Relaxed structures from a DFT study of interstitial H in amorphous Ga-Zn oxide (Ga:Zn = 1:2)

They can include metastable forms and reference structures, such as a clean host or a free molecule. Learned potentials proposed many of the starting structures, and made any amorphous part.

A periodic cell (Ga24HO84Zn48, charge -1), relaxed in r2SCAN:
157
Lattice="12.5613 0 0 0 12.5613 0 0 0 12.5613" pbc="T T T"
Zn 0.392 3.998 0.034
O 4.697 2.688 0.106
Zn 5.883 4.324 0.174
Ga 6.958 11.01 0.312
O 5.471 12.063 0.346
O 2.305 12.099 0.442
O 6.484 9.239 0.526
O 7.765 1.576 0.615
O 2.934 9.383 0.632
O 11.464 10.854 0.752
O 0.673 7.716 0.943
Ga 8.927 6.396 1.01
O 10.485 7.344 1.029
O 9.141 4.532 1.236
Zn 4.703 8.945 1.226
Zn 3.309 2.667 1.415
O 8.339 11.43 1.444
Zn 3.992 11.92 1.544
Zn 0.762 11.581 1.578
Zn 10.808 3.713 1.7
O 12.367 4.98 1.739
Ga 11.992 6.801 1.937
Ga 10.087 11.302 1.936
O 6.373 4.499 2.067
O 4.6 7.266 2.063
Zn 1.8 8.835 2.098
Ga 8.014 0.775 2.24
Zn 6.195 6.412 2.218
O 9.977 0.556 2.449
O 0.425 0.761 2.507
O 8.019 6.928 2.499
O 3.622 0.943 2.702
Ga 8.031 4.13 2.694
O 4.449 10.368 2.678
O 2.196 3.111 2.998
O 6.565 12.547 3.126
O 1.309 10.629 3.17
O 7.942 2.39 3.335
Ga 11.406 1.175 3.42
Ga 1.944 1.276 3.446
Zn 0.491 4.154 3.369
O 11.391 3.021 3.501
O 10.48 10.375 3.467
O 12.068 7.299 3.672
Ga 5.885 10.939 3.71
Zn 3.898 7.227 3.799
O 2.171 8.073 3.841
Zn 5.036 0.864 4.062
O 9.048 4.829 4.119
O 7.074 9.67 4.205
Zn 3.045 10.326 4.238
Zn 8.658 6.716 4.332
Zn 12.24 10.989 4.254
Zn 3.091 4.168 4.367
O 4.45 5.457 4.42
Zn 8.929 10.218 4.623
O 1.381 5.128 4.713
Ga 1.012 6.931 4.848
O 4.617 11.611 4.94
O 11.486 0.211 4.987
Zn 10.263 3.666 5.059
Zn 11.288 8.441 5.095
O 1.739 0.977 5.213
Ga 7.537 2.553 5.156
O 6.88 6.773 5.202
O 4.603 8.518 5.215
O 9.366 8.359 5.384
Ga 6.404 8.51 5.444
O 5.989 1.657 5.459
Ga 5.718 5.452 5.702
O 12.319 9.918 5.832
O 9.172 2.226 5.869
O 8.479 11.516 5.946
Zn 9.717 0.352 6.095
O 6.87 4.08 6.112
O 3.405 3.415 6.195
O 12.12 7.003 6.224
O 2.746 10.212 6.335
O 2.22 7.145 6.402
Zn 12.524 0.633 6.646
Ga 2.542 1.834 6.622
Ga 3.452 8.476 6.644
O 11.205 4.115 6.728
Zn 4.291 11.597 6.839
Zn 5.177 2.573 6.883
Zn 2.868 5.282 6.887
Ga 10.957 5.888 7.148
O 9.144 6.29 7.141
Ga 1.021 10.291 7.088
Ga 8.809 8.126 7.172
O 7.057 8.768 7.175
O 4.785 5.706 7.331
O 3.876 0.874 7.439
Zn 7.331 11.25 7.422
O 10.814 0.95 7.64
Zn 7.933 4.85 7.607
O 1.08 2.012 7.704
Zn 0.729 7.128 7.924
O 0.779 11.898 7.89
Zn 10.163 2.754 8.014
Zn 0.293 3.736 8.002
O 1.469 5.232 8.206
O 4.215 8.388 8.274
O 5.625 11.465 8.274
O 1.088 9.008 8.441
Zn 5.987 7.693 8.607
O 5.524 3.071 8.662
O 8.571 3.477 8.702
O 9.503 8.783 8.721
O 11.59 6.425 8.792
O 8.617 11.588 8.861
Ga 5.114 4.828 8.963
Zn 10.407 12.484 9.141
Zn 1.438 0.633 9.189
O 6.748 5.795 9.233
Zn 4.701 0.771 9.265
O 11.584 3.329 9.414
Zn 2.93 8.872 9.627
Zn 7.168 2.698 9.693
Zn 12.432 9.641 9.8
Zn 10.289 7.485 9.947
Zn 2.068 5.574 10.048
Ga 9.05 10.145 9.993
Zn 5.666 10.443 9.989
O 3.685 4.6 10.053
O 6.51 8.669 10.144
O 10.863 10.872 10.144
O 3.019 1.23 10.248
Zn 11.349 5.022 10.255
Zn 7.959 0.189 10.395
O 6.268 1.112 10.387
O 3.772 10.422 10.461
O 2.147 7.437 10.602
O 9.585 1.2 10.664
Ga 7.892 5.414 10.745
O 9.651 5.815 10.658
O 0.211 0.703 10.834
Zn 11.38 2.032 10.817
O 11.792 8.223 11.038
Zn 3.534 3.004 11.073
O 7.426 11.011 11.075
O 0.948 10.464 11.18
O 0.445 5.467 11.318
O 7.485 3.751 11.4
O 9.128 8.968 11.472
Zn 12.008 11.647 11.564
Ga 0.714 7.329 11.707
Ga 7.35 8.376 11.72
Zn 1.83 1.055 11.892
Ga 2.616 10.572 11.862
H 5.216 5.512 11.973
Zn 9.025 2.646 12.146
O 7.644 6.617 12.22
Zn 6.003 1.29 12.368
O 1.961 2.897 12.499
O 11.101 3.036 12.47
Zn 10.804 8.993 12.55

A periodic cell (Ga24HO84Zn48, charge -1), relaxed in HSE06:
157
Lattice="12.5613 0 0 0 12.5613 0 0 0 12.5613" pbc="T T T"
Zn 0.398 4.003 0.036
O 4.703 2.708 0.114
Zn 5.905 4.319 0.174
Ga 6.959 11.018 0.317
O 2.303 12.095 0.437
O 5.481 12.076 0.361
O 6.487 9.251 0.53
O 7.768 1.573 0.618
O 2.94 9.397 0.646
O 11.456 10.868 0.754
O 0.676 7.704 0.941
Ga 8.933 6.42 1.035
O 10.495 7.352 1.036
Zn 4.706 8.946 1.235
O 9.148 4.565 1.263
Zn 3.312 2.664 1.421
O 8.344 11.441 1.438
Zn 3.992 11.921 1.543
Zn 0.768 11.582 1.585
Zn 10.808 3.729 1.688
O 12.37 4.985 1.735
Ga 11.997 6.804 1.94
Ga 10.085 11.314 1.939
O 6.384 4.537 2.059
O 4.609 7.266 2.066
Zn 1.807 8.82 2.1
Ga 8.012 0.777 2.241
Zn 6.221 6.447 2.23
O 9.973 0.563 2.457
O 0.431 0.76 2.517
O 8.035 6.974 2.511
O 3.623 0.949 2.704
Ga 8.027 4.133 2.693
O 4.454 10.377 2.687
O 2.199 3.107 3.004
O 6.578 12.534 3.135
O 1.312 10.625 3.174
O 7.907 2.4 3.325
Ga 11.409 1.178 3.415
Ga 1.948 1.279 3.449
Zn 0.493 4.145 3.354
O 11.39 3.02 3.488
O 10.472 10.39 3.466
O 12.059 7.286 3.676
Ga 5.885 10.936 3.719
Zn 3.895 7.215 3.798
O 2.158 8.032 3.828
Zn 5.052 0.856 4.061
O 9.026 4.823 4.127
O 7.063 9.672 4.23
Zn 3.048 10.357 4.242
Zn 8.649 6.712 4.343
Zn 12.235 10.984 4.257
Zn 3.07 4.168 4.386
O 4.435 5.449 4.44
Zn 8.925 10.209 4.632
O 1.359 5.113 4.715
Ga 1.006 6.912 4.842
O 4.621 11.613 4.945
O 11.501 0.218 4.976
Zn 10.263 3.663 5.046
Zn 11.291 8.433 5.106
O 1.759 0.982 5.21
Ga 7.532 2.562 5.151
O 6.858 6.765 5.18
O 4.597 8.509 5.218
O 9.369 8.356 5.396
Ga 6.393 8.497 5.448
O 5.985 1.673 5.457
Ga 5.709 5.449 5.708
O 9.173 2.217 5.825
O 12.322 9.916 5.833
O 8.49 11.517 5.952
Zn 9.729 0.356 6.072
O 6.856 4.08 6.116
O 3.395 3.417 6.206
O 12.115 6.99 6.219
O 2.745 10.206 6.333
O 2.214 7.141 6.394
Zn 12.529 0.63 6.648
Ga 2.543 1.835 6.625
Ga 3.441 8.472 6.636
O 11.202 4.118 6.72
Zn 4.29 11.607 6.847
Zn 5.175 2.599 6.876
Zn 2.875 5.291 6.905
Ga 10.952 5.884 7.146
O 9.143 6.283 7.137
Ga 1.024 10.289 7.086
Ga 8.802 8.113 7.173
O 7.049 8.72 7.174
O 4.792 5.689 7.346
O 3.876 0.883 7.442
Zn 7.341 11.281 7.425
O 10.816 0.938 7.631
Zn 7.931 4.846 7.621
O 1.081 2.018 7.697
Zn 0.721 7.128 7.909
O 0.804 11.9 7.876
Zn 10.179 2.748 7.999
Zn 0.292 3.741 7.996
O 1.47 5.237 8.214
O 4.198 8.366 8.264
O 5.631 11.455 8.265
O 1.086 9.007 8.433
O 8.554 3.416 8.639
Zn 5.977 7.691 8.616
O 5.505 3.064 8.674
O 9.493 8.775 8.716
O 11.586 6.422 8.782
O 8.615 11.58 8.876
Ga 5.113 4.822 8.985
Zn 10.393 12.481 9.135
Zn 1.434 0.645 9.184
O 6.747 5.778 9.243
Zn 4.701 0.83 9.265
O 11.582 3.332 9.409
Zn 2.933 8.862 9.626
Zn 7.167 2.71 9.692
Zn 12.444 9.627 9.811
Zn 10.285 7.48 9.939
Ga 9.066 10.138 9.985
Zn 5.657 10.443 9.986
O 3.682 4.609 10.07
Zn 2.068 5.585 10.05
O 10.87 10.863 10.127
O 3.014 1.249 10.25
Zn 11.338 5.026 10.248
O 6.486 8.659 10.159
Zn 7.956 0.172 10.408
O 6.28 1.116 10.388
O 3.762 10.411 10.472
O 9.625 5.808 10.61
O 2.137 7.442 10.614
O 9.598 1.175 10.667
O 0.209 0.702 10.829
Zn 11.384 2.036 10.813
Ga 7.87 5.43 10.776
O 11.787 8.212 11.039
Zn 3.52 3.016 11.092
O 7.417 11 11.084
O 0.942 10.457 11.195
O 0.438 5.464 11.317
O 7.526 3.742 11.391
O 9.126 8.98 11.467
Zn 11.999 11.641 11.551
Ga 0.704 7.318 11.71
Ga 7.35 8.397 11.721
Zn 1.827 1.05 11.883
H 5.334 5.502 11.859
Ga 2.609 10.563 11.867
Zn 9.036 2.611 12.129
O 7.671 6.646 12.233
Zn 6.002 1.297 12.366
O 1.96 2.888 12.512
O 11.102 3.035 12.468
Zn 10.801 8.994 12.545

A periodic cell (Ga24HO84Zn48, charge -1), relaxed in r2SCAN:
157
Lattice="12.5613 0 0 0 12.5613 0 0 0 12.5613" pbc="T T T"
O 4.72 2.694 0.014
O 11.403 3.008 0.057
Zn 0.518 4.048 0.16
Ga 6.973 11.026 0.197
O 5.384 11.949 0.233
Zn 6.37 3.71 0.346
O 2.249 12.095 0.378
O 6.575 9.265 0.546
O 7.419 1.8 0.638
O 2.968 9.398 0.585
O 11.412 10.906 0.695
Ga 9.145 6.123 0.796
O 0.654 7.732 0.948
O 10.417 7.426 1.212
Zn 4.747 9.006 1.16
O 9.126 4.183 1.265
O 8.303 11.664 1.28
Zn 3.363 2.622 1.389
Zn 0.696 11.577 1.526
Zn 3.929 11.882 1.501
Zn 10.866 3.557 1.821
Ga 10.03 11.449 1.831
O 12.334 5.014 1.859
Zn 6.324 6.409 1.913
O 4.736 7.283 1.919
Ga 11.976 6.843 1.984
Zn 1.801 8.874 2.042
O 6.321 4.469 2.062
Ga 7.895 0.91 2.2
O 9.92 0.703 2.383
O 8.174 6.406 2.441
O 0.382 0.746 2.479
O 4.427 10.362 2.648
O 3.591 0.935 2.656
Ga 8.027 4.292 2.79
O 2.168 3.108 2.963
O 1.27 10.612 3.113
O 6.51 12.559 3.081
O 7.852 2.467 3.337
O 10.405 10.488 3.343
Ga 11.377 1.15 3.419
Ga 1.901 1.275 3.399
Zn 0.498 4.184 3.47
O 11.455 2.987 3.634
Zn 4.006 7.252 3.65
O 12.156 7.397 3.706
Ga 5.857 10.941 3.676
O 2.275 8.1 3.769
Zn 4.989 0.849 4.056
O 7.061 9.671 4.148
Zn 3.012 10.276 4.216
Zn 12.174 10.924 4.181
Zn 3.157 4.147 4.253
O 9.086 4.777 4.272
O 4.461 5.469 4.282
Zn 8.687 6.671 4.357
Zn 8.927 10.224 4.547
O 1.468 5.172 4.772
Ga 1.086 6.997 4.807
O 4.58 11.586 4.911
O 11.434 0.165 4.963
Ga 7.479 2.548 5.142
O 1.686 0.942 5.167
Zn 10.267 3.576 5.166
O 6.872 6.78 5.163
Zn 11.282 8.373 5.192
O 4.604 8.504 5.186
O 9.353 8.369 5.327
Ga 6.407 8.524 5.417
O 5.945 1.617 5.468
Ga 5.651 5.492 5.634
O 12.296 9.905 5.796
O 9.086 2.187 5.888
O 8.519 11.46 5.935
Zn 9.673 0.362 6.077
O 3.368 3.356 6.075
O 6.76 4.079 6.083
O 12.081 6.922 6.262
O 2.706 10.216 6.341
O 2.145 7.224 6.39
Zn 12.513 0.683 6.547
Ga 2.532 1.795 6.558
Ga 3.452 8.479 6.616
Zn 2.672 5.247 6.71
Zn 5.154 2.686 6.799
O 11.195 4.055 6.824
Zn 4.317 11.572 6.824
O 9.119 6.306 7.047
Ga 8.807 8.147 7.136
O 7.059 8.791 7.145
Ga 0.972 10.293 7.082
O 4.576 5.633 7.175
Ga 10.901 5.831 7.176
O 3.794 0.805 7.431
Zn 7.379 11.227 7.416
Zn 7.849 4.92 7.544
O 10.813 0.992 7.617
O 1.07 2.014 7.65
Zn 0.673 7.113 7.923
O 0.573 11.887 7.898
Zn 0.267 3.708 8.08
Zn 10.141 2.742 8.179
O 1.451 5.234 8.232
O 4.21 8.378 8.245
O 5.669 11.409 8.21
O 1.02 8.999 8.421
O 5.383 3.078 8.636
Zn 6.007 7.748 8.62
O 8.523 3.561 8.663
O 9.496 8.805 8.688
Ga 5.016 4.882 8.837
O 8.752 11.638 8.8
Zn 10.753 12.111 8.755
O 11.456 6.399 8.851
O 6.612 5.853 9.004
Zn 1.398 0.667 9.138
Zn 4.673 0.962 9.187
O 11.572 3.364 9.529
Zn 2.9 8.914 9.556
Zn 7.1 2.818 9.667
Zn 12.359 9.431 9.846
Zn 9.934 7.282 9.919
Zn 5.63 10.476 9.95
Zn 2.154 5.647 10.039
Ga 9.037 10.165 9.977
O 10.892 10.799 10.101
O 2.975 1.325 10.203
O 3.828 4.778 10.213
O 6.425 8.682 10.225
Zn 8.101 0.276 10.269
O 6.308 1.129 10.259
Zn 11.534 5.123 10.325
O 3.708 10.486 10.379
Ga 8.105 5.622 10.491
O 2.096 7.519 10.562
O 0.18 0.688 10.782
O 9.447 1.48 10.889
Zn 11.317 2.021 10.928
Zn 3.498 3.086 11.041
O 11.658 8.045 11.047
O 7.458 11.093 10.965
O 0.882 10.309 11.221
O 7.44 3.99 11.267
O 0.639 5.461 11.38
O 9.102 8.988 11.462
Zn 12.028 11.612 11.505
Ga 0.699 7.341 11.715
Ga 7.367 8.317 11.739
Zn 1.789 1.088 11.85
O 10.249 5.32 11.848
Ga 2.577 10.558 11.808
Zn 5.837 1.124 12.164
Zn 8.852 2.76 12.21
H 10.59 4.472 12.232
O 7.63 6.56 12.274
O 2.038 2.896 12.506
Zn 10.761 8.934 12.56

A periodic cell (Ga24HO84Zn48, charge -1), relaxed in HSE06:
157
Lattice="12.5613 0 0 0 12.5613 0 0 0 12.5613" pbc="T T T"
O 4.714 2.689 0.023
O 11.402 3.027 0.054
Zn 0.518 4.062 0.167
Ga 6.981 11.031 0.201
O 5.396 11.953 0.246
Zn 6.362 3.695 0.353
O 2.248 12.101 0.371
O 6.583 9.274 0.544
O 7.417 1.8 0.638
O 2.977 9.427 0.594
O 11.411 10.923 0.697
Ga 9.151 6.129 0.797
O 0.664 7.722 0.952
O 10.431 7.42 1.214
Zn 4.753 9.007 1.163
O 9.131 4.193 1.265
O 8.312 11.676 1.275
Zn 3.361 2.613 1.403
Zn 0.704 11.582 1.53
Zn 3.929 11.875 1.499
Zn 10.869 3.573 1.819
Ga 10.033 11.459 1.833
O 12.34 5.021 1.868
Zn 6.347 6.415 1.852
O 4.752 7.284 1.908
O 6.332 4.484 2.05
Ga 11.987 6.847 1.992
Zn 1.812 8.869 2.04
Ga 7.894 0.912 2.198
O 9.923 0.707 2.388
O 8.186 6.414 2.434
O 0.39 0.746 2.49
O 3.589 0.931 2.66
O 4.436 10.363 2.655
Ga 8.027 4.297 2.78
O 2.173 3.099 2.98
O 1.274 10.608 3.111
O 6.527 12.545 3.088
O 7.834 2.473 3.324
O 10.403 10.496 3.339
Ga 11.382 1.153 3.414
Ga 1.907 1.27 3.409
Zn 0.505 4.176 3.467
O 11.458 2.987 3.627
Zn 4.022 7.239 3.637
O 12.169 7.395 3.712
Ga 5.862 10.934 3.682
O 2.289 8.083 3.757
Zn 5.004 0.831 4.053
O 7.057 9.668 4.166
Zn 3.019 10.276 4.22
Zn 12.173 10.917 4.183
Zn 3.148 4.146 4.271
O 9.072 4.772 4.267
O 4.459 5.459 4.285
Zn 8.673 6.668 4.349
Zn 8.932 10.206 4.55
O 1.466 5.171 4.771
Ga 1.103 6.994 4.792
O 4.591 11.581 4.914
O 11.449 0.171 4.951
Ga 7.476 2.558 5.129
O 1.703 0.94 5.172
Zn 10.263 3.577 5.157
O 6.864 6.775 5.161
Zn 11.292 8.362 5.207
O 4.605 8.489 5.191
O 9.361 8.355 5.336
Ga 6.404 8.514 5.422
O 5.941 1.639 5.455
Ga 5.647 5.492 5.63
O 12.304 9.901 5.797
O 9.084 2.181 5.852
O 8.549 11.45 5.938
Zn 9.684 0.368 6.05
O 3.356 3.352 6.085
O 6.754 4.082 6.079
O 12.069 6.905 6.265
O 2.709 10.205 6.341
O 2.137 7.227 6.379
Zn 12.517 0.674 6.549
Ga 2.536 1.788 6.567
Ga 3.449 8.473 6.612
Zn 2.665 5.255 6.717
Zn 5.155 2.717 6.78
O 11.188 4.058 6.821
Zn 4.329 11.582 6.831
O 9.115 6.298 7.063
Ga 8.804 8.132 7.136
O 7.059 8.755 7.143
Ga 0.979 10.287 7.081
O 4.574 5.611 7.172
Ga 10.893 5.826 7.186
O 3.8 0.81 7.44
Zn 7.404 11.218 7.408
O 10.812 0.982 7.607
O 1.07 2.016 7.646
Zn 7.843 4.913 7.556
Zn 0.659 7.114 7.907
O 0.588 11.882 7.889
Zn 0.263 3.71 8.073
Zn 10.149 2.738 8.174
O 1.444 5.241 8.236
O 4.193 8.339 8.242
O 5.691 11.344 8.177
O 1.018 8.995 8.416
O 5.376 3.078 8.632
O 8.509 3.524 8.63
Zn 6.003 7.75 8.627
O 9.484 8.807 8.682
Zn 10.729 12.096 8.736
Ga 5.005 4.878 8.839
O 8.75 11.633 8.813
O 11.444 6.395 8.856
O 6.594 5.842 9.01
Zn 1.373 0.68 9.142
Zn 4.641 1.068 9.199
O 11.571 3.365 9.524
Zn 2.907 8.907 9.558
Zn 7.099 2.827 9.672
Zn 9.924 7.287 9.911
Zn 12.372 9.43 9.855
Zn 5.627 10.476 9.936
Zn 2.153 5.665 10.037
Ga 9.043 10.161 9.978
O 10.893 10.792 10.09
O 2.948 1.365 10.207
O 3.818 4.78 10.21
O 6.417 8.679 10.233
Zn 8.091 0.27 10.275
O 6.301 1.135 10.255
Zn 11.536 5.12 10.33
O 3.706 10.478 10.386
Ga 8.082 5.634 10.505
O 2.099 7.526 10.581
O 0.167 0.694 10.789
O 9.44 1.481 10.89
Zn 11.307 2.032 10.932
O 7.466 11.087 10.974
Zn 3.475 3.115 11.08
O 11.67 8.046 11.055
O 0.886 10.322 11.219
O 7.435 3.997 11.271
O 0.641 5.463 11.381
O 9.103 8.987 11.46
Zn 12.019 11.607 11.494
Ga 0.7 7.336 11.722
Ga 7.369 8.328 11.737
Zn 1.776 1.097 11.849
O 10.242 5.327 11.849
Ga 2.576 10.563 11.807
Zn 5.833 1.122 12.161
Zn 8.844 2.762 12.207
H 10.582 4.486 12.236
O 7.621 6.574 12.294
O 2.033 2.898 12.532
Zn 10.759 8.925 12.558

A periodic cell (Ga24HO84Zn48, charge -1), relaxed in r2SCAN:
157
Lattice="12.5613 0 0 0 12.5613 0 0 0 12.5613" pbc="T T T"
O 4.731 2.643 0.042
Zn 10.449 8.752 0.022
Zn 0.317 3.869 0.106
Ga 7.103 10.957 0.348
O 5.495 11.879 0.273
O 2.427 12.167 0.434
Zn 6.458 3.533 0.484
O 7.547 1.714 0.635
O 6.55 9.195 0.584
O 2.85 9.308 0.56
O 10.496 6.932 0.811
Ga 8.886 6.147 0.982
O 11.659 11.684 0.955
O 0.634 7.819 1.056
Zn 4.676 8.989 1.201
O 9.052 4.305 1.31
Zn 3.354 2.73 1.38
O 8.503 11.597 1.368
Ga 10.189 10.599 1.495
Zn 4.103 12.029 1.592
O 12.359 4.877 1.713
Zn 0.855 11.818 1.658
Zn 10.683 3.317 1.754
Ga 11.975 6.696 1.872
O 4.608 7.281 2.002
O 6.349 4.519 2.089
Zn 6.211 6.441 2.133
Ga 8.094 0.807 2.211
Zn 1.748 8.925 2.22
O 9.917 1.333 2.317
O 0.549 0.985 2.549
O 8.057 6.797 2.482
O 4.427 10.388 2.646
O 3.732 1.018 2.746
Ga 7.982 4.116 2.849
O 2.324 3.218 2.978
O 6.592 12.495 3.052
O 1.368 10.704 3.188
Ga 11.419 1.186 3.334
O 7.618 2.395 3.416
Zn 0.525 4.174 3.36
O 10.464 10.437 3.362
Ga 2.05 1.414 3.493
O 11.514 3.051 3.624
O 12.013 7.181 3.639
Ga 5.889 10.912 3.684
Zn 3.906 7.26 3.75
O 2.142 8.002 3.866
Zn 5.191 0.896 4.092
O 7.068 9.632 4.175
Zn 12.181 10.985 4.163
O 8.997 4.78 4.251
Zn 8.67 6.694 4.337
Zn 3.036 10.532 4.262
Zn 3.131 4.233 4.399
O 4.482 5.516 4.434
Zn 8.937 10.232 4.495
O 1.384 5.091 4.788
Ga 0.974 6.886 4.849
O 11.477 0.207 4.901
O 4.65 11.61 4.933
Zn 11.284 8.418 5.021
Zn 10.325 3.619 5.065
O 1.805 0.989 5.225
O 4.619 8.502 5.208
Ga 7.516 2.527 5.257
O 6.912 6.767 5.262
O 9.362 8.346 5.329
Ga 6.418 8.507 5.458
O 6.038 1.529 5.649
Ga 5.706 5.485 5.75
O 12.319 9.899 5.747
O 9.184 2.205 5.878
O 8.476 11.476 5.883
Zn 9.724 0.308 6.008
O 3.436 3.438 6.231
O 6.775 4.049 6.198
O 12.089 7.002 6.231
O 2.721 10.227 6.312
O 2.169 7.146 6.44
Zn 12.535 0.642 6.568
Ga 2.563 1.856 6.642
Ga 3.411 8.483 6.582
O 11.208 4.093 6.769
Zn 4.303 11.585 6.837
Zn 5.187 2.606 6.944
Zn 2.827 5.296 6.91
Ga 0.976 10.282 7.043
Ga 10.936 5.868 7.135
O 9.129 6.283 7.148
Ga 8.852 8.133 7.129
O 7.083 8.766 7.202
O 4.752 5.757 7.374
Zn 7.337 11.212 7.364
O 3.848 0.837 7.462
O 10.81 0.869 7.58
Zn 7.927 4.856 7.625
O 1.073 2.027 7.682
O 0.755 11.897 7.836
Zn 0.692 7.109 7.949
Zn 10.129 2.672 7.951
Zn 0.295 3.751 8.046
O 4.167 8.45 8.223
O 1.515 5.227 8.326
O 5.643 11.409 8.26
O 1.002 9.027 8.444
Zn 5.931 7.724 8.578
O 9.668 8.787 8.615
O 8.526 3.408 8.655
O 5.382 3.1 8.769
O 11.569 6.324 8.808
O 8.634 11.5 8.812
Ga 5.054 4.886 9.007
Zn 1.425 0.642 9.135
Zn 10.429 12.4 9.074
O 6.726 5.789 9.242
Zn 4.653 0.723 9.25
O 11.558 3.149 9.378
Zn 7.11 2.649 9.637
Zn 2.912 8.911 9.585
Zn 12.267 9.582 9.745
Zn 10.301 7.413 9.949
Ga 9.06 10.053 9.947
Zn 5.627 10.419 9.985
O 3.012 1.294 10.224
Zn 11.155 4.806 10.16
Zn 2.047 5.716 10.175
O 10.843 10.852 10.187
Zn 7.963 0.079 10.318
O 6.274 1.013 10.302
O 3.769 4.829 10.304
O 6.157 8.556 10.273
O 3.693 10.54 10.395
O 9.551 1.129 10.65
O 9.591 5.734 10.642
Ga 7.839 5.365 10.729
O 2.091 7.567 10.694
O 0.268 0.546 10.791
Zn 11.412 1.863 10.821
Zn 3.534 3.061 11.024
O 11.767 8.199 11.114
O 7.493 10.895 11.066
O 0.33 5.243 11.219
O 8.977 8.627 11.178
O 7.459 3.682 11.347
O 0.948 10.197 11.366
H 0.003 6.093 11.553
Ga 7.221 8.253 11.708
Zn 11.956 11.55 11.668
Zn 1.827 1.081 11.857
Ga 0.954 8.35 11.9
Ga 2.696 10.672 11.899
Zn 9.049 2.471 12.108
Zn 5.88 1.074 12.228
O 7.478 6.461 12.258
O 11.063 2.967 12.4
O 1.978 2.91 12.477

A periodic cell (Ga24HO84Zn48, charge -1), relaxed in HSE06:
157
Lattice="12.5613 0 0 0 12.5613 0 0 0 12.5613" pbc="T T T"
Zn 10.44 8.745 0.016
O 4.731 2.649 0.061
Zn 0.306 3.887 0.115
Ga 7.109 10.959 0.343
O 5.51 11.892 0.287
O 2.425 12.165 0.419
Zn 6.463 3.529 0.488
O 7.547 1.715 0.636
O 6.555 9.204 0.579
O 2.86 9.321 0.575
O 10.492 6.929 0.82
Ga 8.883 6.153 0.992
O 11.665 11.689 0.956
O 0.627 7.825 1.054
Zn 4.684 8.988 1.212
O 9.049 4.316 1.319
Zn 3.362 2.713 1.413
O 8.504 11.602 1.365
Ga 10.195 10.609 1.494
Zn 4.099 12.016 1.588
O 12.36 4.891 1.718
Zn 0.861 11.818 1.66
Zn 10.671 3.317 1.756
Ga 11.974 6.706 1.875
O 4.613 7.282 2.008
O 6.356 4.516 2.091
Zn 6.21 6.431 2.126
Ga 8.096 0.801 2.206
Zn 1.753 8.92 2.222
O 9.915 1.331 2.327
O 8.054 6.808 2.479
O 0.554 0.977 2.563
O 3.727 1.014 2.742
O 4.435 10.392 2.657
Ga 7.982 4.111 2.849
O 2.321 3.203 3.003
O 6.609 12.484 3.066
O 1.375 10.705 3.189
Ga 11.423 1.186 3.329
O 7.618 2.394 3.411
Zn 0.525 4.166 3.351
O 10.47 10.434 3.357
Ga 2.053 1.403 3.503
O 11.512 3.046 3.615
O 12.015 7.186 3.638
Ga 5.889 10.912 3.696
Zn 3.907 7.253 3.753
O 2.139 7.981 3.856
Zn 5.203 0.885 4.083
O 8.993 4.774 4.245
O 7.06 9.635 4.199
Zn 12.183 10.98 4.167
Zn 8.663 6.688 4.329
Zn 3.037 10.554 4.277
Zn 3.111 4.236 4.415
O 4.473 5.505 4.439
Zn 8.942 10.214 4.49
O 1.369 5.089 4.784
Ga 0.974 6.879 4.84
O 11.494 0.212 4.892
O 4.652 11.617 4.937
Zn 11.29 8.417 5.028
Zn 10.325 3.615 5.057
O 1.838 0.968 5.229
Ga 7.519 2.521 5.248
O 6.901 6.755 5.24
O 4.622 8.484 5.223
O 9.368 8.334 5.333
Ga 6.417 8.49 5.461
O 6.034 1.546 5.638
Ga 5.702 5.483 5.742
O 12.329 9.898 5.751
O 9.185 2.2 5.86
O 8.517 11.469 5.873
Zn 9.746 0.314 5.996
O 3.421 3.432 6.235
O 6.771 4.048 6.186
O 12.088 6.991 6.221
O 2.725 10.218 6.318
O 2.167 7.144 6.428
Zn 12.54 0.634 6.572
Ga 2.571 1.842 6.645
Ga 3.407 8.479 6.584
O 11.211 4.093 6.76
Zn 5.193 2.67 6.898
Zn 2.83 5.308 6.923
Zn 4.338 11.606 6.855
Ga 0.987 10.282 7.045
Ga 10.939 5.862 7.128
O 9.137 6.271 7.142
Ga 8.861 8.114 7.127
O 7.091 8.707 7.196
Zn 7.38 11.184 7.34
O 4.758 5.711 7.374
O 3.855 0.846 7.485
O 10.815 0.865 7.581
Zn 7.926 4.853 7.623
O 1.075 2.028 7.665
O 0.77 11.896 7.833
Zn 10.143 2.671 7.944
Zn 0.687 7.114 7.927
Zn 0.298 3.751 8.036
O 4.141 8.387 8.228
O 5.693 11.297 8.194
O 1.514 5.232 8.33
O 1 9.028 8.439
O 8.523 3.388 8.621
Zn 5.931 7.738 8.585
O 9.662 8.782 8.61
O 5.379 3.082 8.76
O 11.569 6.325 8.793
O 8.642 11.488 8.816
Ga 5.055 4.872 9.019
Zn 1.394 0.663 9.138
Zn 10.413 12.396 9.073
Zn 4.613 1.003 9.27
O 6.719 5.767 9.254
O 11.562 3.158 9.375
Zn 7.131 2.662 9.645
Zn 2.912 8.902 9.592
Zn 12.27 9.574 9.749
Zn 10.293 7.41 9.94
Ga 9.069 10.049 9.949
Zn 5.608 10.424 9.948
Zn 11.168 4.822 10.147
O 2.954 1.39 10.235
Zn 2.048 5.733 10.17
O 10.846 10.846 10.183
Zn 7.943 0.063 10.298
O 6.269 1.027 10.296
O 3.773 4.843 10.308
O 6.149 8.56 10.279
O 3.682 10.524 10.404
O 9.535 1.13 10.634
O 9.582 5.727 10.61
Ga 7.836 5.374 10.74
O 2.088 7.571 10.714
O 0.25 0.555 10.797
Zn 11.394 1.876 10.817
Zn 3.48 3.128 11.114
O 11.766 8.186 11.105
O 7.505 10.892 11.071
O 0.331 5.245 11.22
O 8.969 8.624 11.168
O 7.465 3.69 11.35
O 0.941 10.188 11.376
H 0.007 6.093 11.546
Ga 7.218 8.266 11.704
Zn 11.952 11.546 11.668
Zn 1.807 1.091 11.864
Ga 0.937 8.346 11.901
Ga 2.688 10.659 11.901
Zn 9.047 2.456 12.104
Zn 5.88 1.079 12.225
O 7.488 6.473 12.257
O 11.06 2.964 12.408
O 1.967 2.912 12.526
